Relaxed structures: Pnma Sb2S3(100) on P-3m1 HfSe2(0001)

2 cells of Sb2S3(100) on 7 of HfSe2(0001), with [010] along [11-20]; the film is strained by +4.3% and −4.9% in the plane and +1.1% along its normal. The learned potential PET-MAD placed the film on the substrate, for up to three pairs of terminations. DFT then relaxed up to 6 Å on each side of the interface, with the rest of the substrate held and the rest of the film rigid, and the same atoms of each slab alone.

The interface (28 Hf, 48 S, 32 Sb and 56 Se atoms), relaxed in r2SCAN+rVV10:
164
Lattice="3.7548 0 0 -1.8774 22.7621 0 0 0 60.48" pbc="T T F"
Se 1.875 1.083 6.906
Se -0.002 4.334 6.906
Se 1.875 7.586 6.906
Se -0.003 10.838 6.906
Se 1.875 14.09 6.906
Se -0.002 17.341 6.906
Se 1.875 20.593 6.906
Hf 1.873 3.245 8.461
Hf -0.004 6.497 8.461
Hf 1.873 9.749 8.461
Hf -0.004 13.001 8.461
Hf 1.873 16.252 8.461
Hf -0.004 19.504 8.461
Hf 1.873 22.756 8.461
Se -0.002 2.17 10.011
Se 1.876 5.422 10.011
Se -0.002 8.673 10.011
Se 1.876 11.925 10.011
Se -0.002 15.177 10.011
Se 1.876 18.429 10.011
Se -0.002 21.68 10.011
Se 1.877 1.084 13.118
Se 0 4.336 13.118
Se 1.877 7.587 13.118
Se 0 10.839 13.118
Se 1.877 14.091 13.118
Se 0 17.343 13.118
Se 1.877 20.594 13.118
Hf 0 0 14.673
Hf 1.877 3.252 14.673
Hf 0 6.503 14.673
Hf 1.877 9.755 14.673
Hf 0 13.007 14.673
Hf 1.877 16.259 14.673
Hf 0 19.51 14.673
Se 0 2.168 16.228
Se 1.877 5.42 16.228
Se 0 8.671 16.228
Se 1.877 11.923 16.228
Se 0 15.175 16.228
Se 1.877 18.426 16.228
Se 0 21.678 16.228
Se 1.877 1.084 19.308
Se 0 4.336 19.308
Se 1.877 7.587 19.308
Se 0 10.839 19.308
Se 1.877 14.091 19.308
Se 0 17.343 19.308
Se 1.877 20.594 19.308
Hf 0 0 20.863
Hf 1.877 3.252 20.863
Hf 0 6.503 20.863
Hf 1.877 9.755 20.863
Hf 0 13.007 20.863
Hf 1.877 16.259 20.863
Hf 0 19.51 20.863
Se 0 2.168 22.418
Se 1.877 5.42 22.418
Se 0 8.671 22.418
Se 1.877 11.923 22.418
Se 0 15.175 22.418
Se 1.877 18.426 22.418
Se 0 21.678 22.418
Se 1.911 1.092 25.499
Se 1.885 7.555 25.547
Se -0.006 10.806 25.492
Se 1.87 14.097 25.486
Se 0.008 17.311 25.518
Se 1.906 20.567 25.485
Se 0.021 4.323 25.554
Hf -0.01 12.996 27.033
Hf 0.025 19.487 27.042
Hf -1.844 22.75 27.032
Hf 1.902 3.232 27.116
Hf 0.01 6.482 27.11
Hf 1.871 9.759 27.065
Hf 1.88 16.234 27.09
Se 0.027 2.125 28.644
Se -0.004 8.677 28.646
Se 1.864 11.932 28.58
Se 0 15.144 28.637
Se 1.898 18.423 28.635
Se 0.042 21.658 28.572
Se 1.89 5.403 28.684
S -0.183 10.968 31.365
S -1.438 22.479 31.496
S 1.585 13.923 31.907
Sb 1.708 9.249 32.072
Sb 0.469 20.731 32.128
S 2.211 2.612 32.18
Sb -0.298 12.769 33.117
S -0.151 7.472 33.209
S -1.376 18.909 33.225
Sb 0.331 1.427 33.365
Sb 1.84 5.202 34.192
Sb 0.691 16.565 34.185
S 1.71 10.254 34.295
S 0.488 21.639 34.4
S -1.194 15.199 35.203
S -0.038 3.879 35.264
Sb -0.144 8.534 35.445
Sb -1.387 19.899 35.483
S 1.741 6.731 36.163
S 0.541 18.062 36.151
S 0.199 1.001 37.214
S -0.74 12.382 37.214
Sb 2.025 2.77 37.881
Sb 1.086 14.151 37.881
S 1.321 9.549 38.102
S 0.383 20.93 38.102
S 0.096 4.553 39
S -0.842 15.934 39
Sb -0.559 10.841 39.212
Sb -1.498 22.222 39.212
Sb 1.73 6.878 39.938
Sb 0.791 18.259 39.938
S 2.025 1.773 40.152
S 1.086 13.154 40.152
S -0.151 8.154 41.061
S -1.089 19.535 41.061
Sb 0.1 3.563 41.277
Sb -0.839 14.944 41.277
S 1.919 5.335 41.937
S 0.98 16.716 41.937
S -0.432 11.036 42.988
S -1.371 22.417 42.988
Sb 1.497 9.271 43.665
Sb 0.558 20.652 43.665
S 2.195 2.486 43.874
S 1.256 13.867 43.874
S -0.325 7.484 44.792
S -1.264 18.866 44.792
Sb 0.322 1.197 44.985
Sb -0.617 12.578 44.985
Sb 1.792 5.152 45.732
Sb 0.853 16.533 45.732
S 1.499 10.264 45.941
S 0.56 21.645 45.941
S -0.081 3.87 46.846
S -1.02 15.251 46.846
Sb -0.329 8.479 47.064
Sb -1.267 19.86 47.064
S 1.608 6.703 47.724
S 0.669 18.084 47.724
S 0.191 1.002 48.762
S -0.747 12.383 48.762
Sb 2.023 2.798 49.479
Sb 1.084 14.179 49.479
S 1.274 9.5 49.714
S 0.335 20.881 49.714
S 0.147 4.516 50.609
S -0.792 15.897 50.609
Sb -0.603 10.876 50.739
Sb -1.542 22.257 50.739
S 2.043 1.74 51.707
S 1.105 13.121 51.707
Sb 1.849 7.035 51.754
Sb 0.911 18.416 51.754
Sb 0.142 3.563 52.854
S -0.028 8.217 52.913
Sb -0.797 14.945 52.854
S -0.967 19.599 52.913
S 1.988 5.268 53.584
S 1.049 16.649 53.584

The strained slab of Pnma Sb2S3(100) alone (48 S and 32 Sb atoms), relaxed in r2SCAN+rVV10:
80
Lattice="3.7548 0 0 -1.8774 22.7621 0 0 0 35.84" pbc="T T F"
S -0.333 11.033 6.805
S -1.278 22.414 6.812
S 2.36 2.598 7.483
Sb 1.568 9.324 7.542
S 1.428 13.981 7.473
Sb 0.622 20.704 7.546
Sb 0.481 1.407 8.643
Sb -0.451 12.791 8.633
S -0.28 7.513 8.683
S -1.225 18.892 8.686
Sb 1.76 5.211 9.649
Sb 0.817 16.589 9.649
S 1.579 10.278 9.782
S 0.634 21.655 9.788
S -0.122 3.857 10.685
S -1.065 15.234 10.683
Sb -0.281 8.544 10.919
Sb -1.229 19.921 10.923
S 1.625 6.729 11.617
S 0.68 18.105 11.619
S 0.229 1.051 12.665
S -0.71 12.432 12.665
Sb 2.055 2.82 13.332
Sb 1.116 14.201 13.332
S 1.352 9.598 13.552
S 0.413 20.979 13.552
S 0.126 4.603 14.45
S -0.812 15.984 14.45
Sb -0.529 10.89 14.663
Sb -1.468 22.271 14.663
Sb 1.76 6.928 15.389
Sb 0.821 18.309 15.389
S 2.055 1.822 15.603
S 1.116 13.204 15.603
S -0.121 8.203 16.512
S -1.059 19.584 16.512
Sb 0.13 3.613 16.727
Sb -0.809 14.994 16.727
S 1.949 5.384 17.387
S 1.01 16.765 17.387
S -0.402 11.085 18.438
S -1.341 22.466 18.438
Sb 1.527 9.321 19.116
Sb 0.588 20.702 19.116
S 2.225 2.535 19.324
S 1.287 13.916 19.324
S -0.295 7.534 20.243
S -1.234 18.915 20.243
Sb 0.352 1.246 20.435
Sb -0.587 12.627 20.435
Sb 1.822 5.202 21.183
Sb 0.883 16.583 21.183
S 1.529 10.314 21.391
S 0.59 21.695 21.391
S -0.051 3.92 22.296
S -0.99 15.301 22.296
Sb -0.298 8.528 22.514
Sb -1.237 19.91 22.514
S 1.638 6.752 23.175
S 0.699 18.133 23.175
S 0.221 1.051 24.212
S -0.717 12.432 24.212
Sb 2.053 2.848 24.93
Sb 1.114 14.229 24.93
S 1.304 9.55 25.165
S 0.365 20.931 25.165
S 0.177 4.565 26.059
S -0.762 15.946 26.059
Sb -0.573 10.925 26.189
Sb -1.512 22.306 26.189
S 2.073 1.79 27.157
Sb 1.879 7.084 27.204
S 1.135 13.171 27.157
Sb 0.941 18.465 27.204
Sb 0.172 3.613 28.304
Sb -0.767 14.994 28.304
S 0.002 8.267 28.363
S -0.937 19.648 28.363
S 2.018 5.317 29.034
S 1.079 16.698 29.034
